Relaxed crystal structures

Mn2Ti3GeO12 (Cmmm), relaxed in r2SCAN+U:
{"group": "Cmmm", "cell": {"a": 6.4, "b": 6.344, "c": 8.764}, "sites": [["Ti", "2a", 0, 0, 0], ["Ti", "4k", 0, 0, 0.3334], ["Ge", "2c", 0.5, 0, 0.5], ["Mn", "4l", 0, 0.5, 0.1665], ["O", "4g", 0.3103, 0, 0], ["O", "8o", 0.3101, 0, 0.3349], ["O", "4j", 0, 0.1999, 0.5], ["O", "8n", 0, 0.2001, 0.1665]]}

Mn2Ti3GeO12 (C2/m), relaxed in r2SCAN+U:
{"group": "C2/m", "cell": {"a": 8.625, "b": 6.401, "c": 6.985, "beta": 112.64}, "sites": [["Ge", "2a", 0, 0, 0], ["Mn", "4i", 0.3333, 0, 0.3334], ["Ti", "2c", 0, 0, 0.5], ["Ti", "4i", 0.3333, 0, 0.833], ["O", "8j", 0.1648, 0.1899, 0.1649], ["O", "4h", 0, 0.3103, 0.5], ["O", "4i", 0.1003, 0, 0.7995], ["O", "4i", 0.4331, 0, 0.1333], ["O", "4i", 0.7667, 0, 0.4673]]}

MnGeO4 (Pmc21), relaxed in r2SCAN+U:
{"group": "Pmc2_1", "cell": {"a": 2.866, "b": 4.581, "c": 9.231}, "sites": [["Ge", "2a", 0, 0.7121, 0.137], ["Mn", "2b", 0.5, 0.7841, 0.8653], ["O", "2b", 0.5, 0.9151, 0.2218], ["O", "2b", 0.5, 0.5373, 0.0323], ["O", "2a", 0, 0.5835, 0.774], ["O", "2a", 0, 0.9612, 0.9654]]}

Mn3TiO8 (Pm), relaxed in r2SCAN+U:
{"group": "Pm", "cell": {"a": 4.604, "b": 2.896, "c": 9.318, "beta": 89.82}, "sites": [["Ti", "1a", 0.715, 0, 0.137], ["Mn", "1b", 0.7773, 0.5, 0.8613], ["Mn", "1a", 0.2779, 0, 0.6372], ["Mn", "1b", 0.214, 0.5, 0.3714], ["O", "1b", 0.9312, 0.5, 0.2254], ["O", "1b", 0.5389, 0.5, 0.0302], ["O", "1a", 0.5738, 0, 0.7755], ["O", "1a", 0.9572, 0, 0.9572], ["O", "1b", 0.0744, 0.5, 0.7201], ["O", "1b", 0.4567, 0.5, 0.5356], ["O", "1a", 0.4147, 0, 0.2825], ["O", "1a", 0.0339, 0, 0.4703]]}

Mn4Ti3Ge2O18 (C2/m), relaxed in r2SCAN+U:
{"group": "C2/m", "cell": {"a": 13.803, "b": 8.71, "c": 4.608, "beta": 92.36}, "sites": [["Ti", "2a", 0, 0, 0], ["Ti", "4g", 0, 0.3311, 0], ["Ge", "4i", 0.657, 0, 0.5239], ["Mn", "8j", 0.6613, 0.3341, 0.5236], ["O", "4i", 0.1002, 0, 0.322], ["O", "8j", 0.0998, 0.3358, 0.3227], ["O", "4i", 0.5672, 0, 0.8137], ["O", "8j", 0.5654, 0.3328, 0.8133], ["O", "4i", 0.229, 0, 0.7076], ["O", "8j", 0.2293, 0.3333, 0.7088]]}

Mn2TiO6 (C2/m), relaxed in r2SCAN:
{"group": "C2/m", "cell": {"a": 13.757, "b": 2.887, "c": 4.601, "beta": 92.55}, "sites": [["Ti", "2a", 0, 0, 0], ["Mn", "4i", 0.6608, 0, 0.525], ["O", "4i", 0.1001, 0, 0.3248], ["O", "4i", 0.5665, 0, 0.8143], ["O", "4i", 0.2303, 0, 0.7103]]}

Mn2TiO6 (Pnnm), relaxed in r2SCAN+U:
{"group": "Pnnm", "cell": {"a": 13.379, "b": 4.463, "c": 2.911}, "sites": [["Ti", "2a", 0, 0, 0], ["Mn", "4g", 0.3304, 0.0031, 0], ["O", "4g", 0.1053, 0.3135, 0], ["O", "4g", 0.4326, 0.3007, 0], ["O", "4g", 0.2334, 0.6966, 0]]}
